Relaxed structures from a DFT study of Ti(NH)I adsorbed on N/Ti-terminated TiN(100)

They can include metastable forms and reference structures, such as a clean host or a free molecule. Learned potentials proposed many of the starting structures, and made any amorphous part.

A slab (HIN49Ti49, net moment 0.6 μB), relaxed in rev-vdW-DF2 with the first 48 atoms held:
100
Lattice="10.7848 0 0 -4.148 9.9552 0 0 0 22.5" pbc="T T F"
N 0.01 0 6
Ti 2.084 0.415 6
N 4.158 0.83 6
Ti 6.232 1.244 6
N 8.306 1.659 6
Ti -0.405 2.074 6
N 1.669 2.489 6
Ti 3.743 2.904 6
N 5.817 3.318 6
Ti 7.891 3.733 6
N -0.82 4.148 6
Ti 1.254 4.563 6
N 3.328 4.978 6
Ti 5.402 5.392 6
N 7.476 5.807 6
Ti -1.234 6.222 6
N 0.84 6.637 6
Ti 2.914 7.052 6
N 4.988 7.466 6
Ti 7.062 7.881 6
N -1.649 8.296 6
Ti 0.425 8.711 6
N 2.499 9.126 6
Ti 4.573 9.54 6
Ti 0.01 0 8.115
N 2.084 0.415 8.115
Ti 4.158 0.83 8.115
N 6.232 1.244 8.115
Ti 8.306 1.659 8.115
N -0.405 2.074 8.115
Ti 1.669 2.489 8.115
N 3.743 2.904 8.115
Ti 5.817 3.318 8.115
N 7.891 3.733 8.115
Ti -0.82 4.148 8.115
N 1.254 4.563 8.115
Ti 3.328 4.978 8.115
N 5.402 5.392 8.115
Ti 7.476 5.807 8.115
N -1.234 6.222 8.115
Ti 0.84 6.637 8.115
N 2.914 7.052 8.115
Ti 4.988 7.466 8.115
N 7.062 7.881 8.115
Ti -1.649 8.296 8.115
N 0.425 8.711 8.115
Ti 2.499 9.126 8.115
N 4.573 9.54 8.115
N 0.009 0.001 10.24
Ti 2.101 0.419 10.223
Ti -0.44 2.065 10.23
N 1.664 2.488 10.243
Ti 3.763 2.889 10.228
Ti 7.885 3.707 10.217
N -0.819 4.148 10.241
Ti 1.26 4.561 10.21
N 3.327 4.974 10.24
Ti 5.401 5.381 10.216
N 7.477 5.806 10.238
Ti -1.233 6.224 10.213
N 0.839 6.637 10.24
Ti 2.911 7.056 10.219
N 4.989 7.469 10.239
Ti 7.06 7.888 10.21
N -1.648 8.297 10.238
Ti 0.431 8.729 10.227
Ti 4.553 9.562 10.218
N 4.166 0.833 10.253
Ti 6.246 1.247 10.341
N 8.305 1.658 10.265
N 5.819 3.315 10.252
N 2.499 9.127 10.252
Ti 1.655 2.502 12.231
Ti -0.822 4.164 12.231
Ti 3.313 4.979 12.233
Ti 7.492 5.825 12.225
Ti 0.826 6.625 12.232
Ti 5.005 7.457 12.226
Ti -1.65 8.283 12.233
Ti -4.127 9.94 12.228
Ti 4.067 0.813 12.315
Ti 5.803 3.407 12.285
N 7.901 3.771 12.331
Ti 2.514 9.035 12.285
N 4.592 9.509 12.33
N 2.059 0.408 12.358
N 6.23 1.243 12.422
Ti 8.386 1.673 12.448
N -0.385 2.08 12.392
N 3.729 2.918 12.363
N 1.253 4.564 12.377
N 5.404 5.402 12.387
N -1.235 6.222 12.381
N 2.914 7.04 12.388
N 7.061 7.88 12.377
N 0.416 8.69 12.363
Ti 6.34 1.264 14.338
N 8.116 1.621 14.504
H 8.92 1.778 15.116
I 3.912 0.782 15.422

A slab (HIN49Ti49, net moment 0.6 μB), relaxed in rev-vdW-DF2 with the first 48 atoms held:
100
Lattice="10.7848 0 0 -4.148 9.9552 0 0 0 22.5" pbc="T T F"
N 0.01 0 6
Ti 2.084 0.415 6
N 4.158 0.83 6
Ti 6.232 1.244 6
N 8.306 1.659 6
Ti -0.405 2.074 6
N 1.669 2.489 6
Ti 3.743 2.904 6
N 5.817 3.318 6
Ti 7.891 3.733 6
N -0.82 4.148 6
Ti 1.254 4.563 6
N 3.328 4.978 6
Ti 5.402 5.392 6
N 7.476 5.807 6
Ti -1.234 6.222 6
N 0.84 6.637 6
Ti 2.914 7.052 6
N 4.988 7.466 6
Ti 7.062 7.881 6
N -1.649 8.296 6
Ti 0.425 8.711 6
N 2.499 9.126 6
Ti 4.573 9.54 6
Ti 0.01 0 8.115
N 2.084 0.415 8.115
Ti 4.158 0.83 8.115
N 6.232 1.244 8.115
Ti 8.306 1.659 8.115
N -0.405 2.074 8.115
Ti 1.669 2.489 8.115
N 3.743 2.904 8.115
Ti 5.817 3.318 8.115
N 7.891 3.733 8.115
Ti -0.82 4.148 8.115
N 1.254 4.563 8.115
Ti 3.328 4.978 8.115
N 5.402 5.392 8.115
Ti 7.476 5.807 8.115
N -1.234 6.222 8.115
Ti 0.84 6.637 8.115
N 2.914 7.052 8.115
Ti 4.988 7.466 8.115
N 7.062 7.881 8.115
Ti -1.649 8.296 8.115
N 0.425 8.711 8.115
Ti 2.499 9.126 8.115
N 4.573 9.54 8.115
N 0.01 0 10.241
Ti 2.079 0.451 10.229
N 4.156 0.83 10.24
Ti 6.225 1.242 10.209
N 8.307 1.659 10.238
Ti -0.383 2.091 10.217
Ti 3.715 2.913 10.218
N 5.815 3.316 10.239
Ti 7.902 3.739 10.217
Ti 5.397 5.393 10.218
N 7.479 5.81 10.24
Ti -1.213 6.208 10.227
Ti 2.9 7.04 10.227
N 4.987 7.466 10.24
Ti 7.065 7.876 10.21
N -1.651 8.3 10.243
Ti 0.427 8.694 10.223
N 2.498 9.124 10.238
Ti 4.571 9.537 10.212
N 1.67 2.49 10.265
N -0.816 4.148 10.252
Ti 1.257 4.548 10.34
N 3.327 4.977 10.253
N 0.84 6.628 10.253
Ti 4.176 0.825 12.229
Ti 8.295 1.637 12.225
Ti 5.832 3.306 12.226
Ti 7.469 5.821 12.233
Ti 4.993 7.484 12.232
Ti -1.667 8.303 12.231
Ti 2.511 9.131 12.232
Ti 6.632 9.951 12.231
N -0.436 2.05 12.33
N 3.78 2.897 12.33
Ti -0.907 4.127 12.285
Ti 3.418 4.998 12.286
Ti 0.82 6.727 12.315
N 2.086 0.394 12.392
N 6.233 1.245 12.377
Ti 1.688 2.411 12.448
N 7.883 3.728 12.387
N 1.255 4.565 12.422
N 5.413 5.396 12.388
N -1.253 6.229 12.362
N 2.929 7.067 12.363
N 7.06 7.882 12.377
N 0.421 8.736 12.358
N 4.573 9.541 12.381
Ti 1.269 4.453 14.338
N 1.63 2.678 14.503
H 1.788 1.871 15.112
I 0.793 6.883 15.421
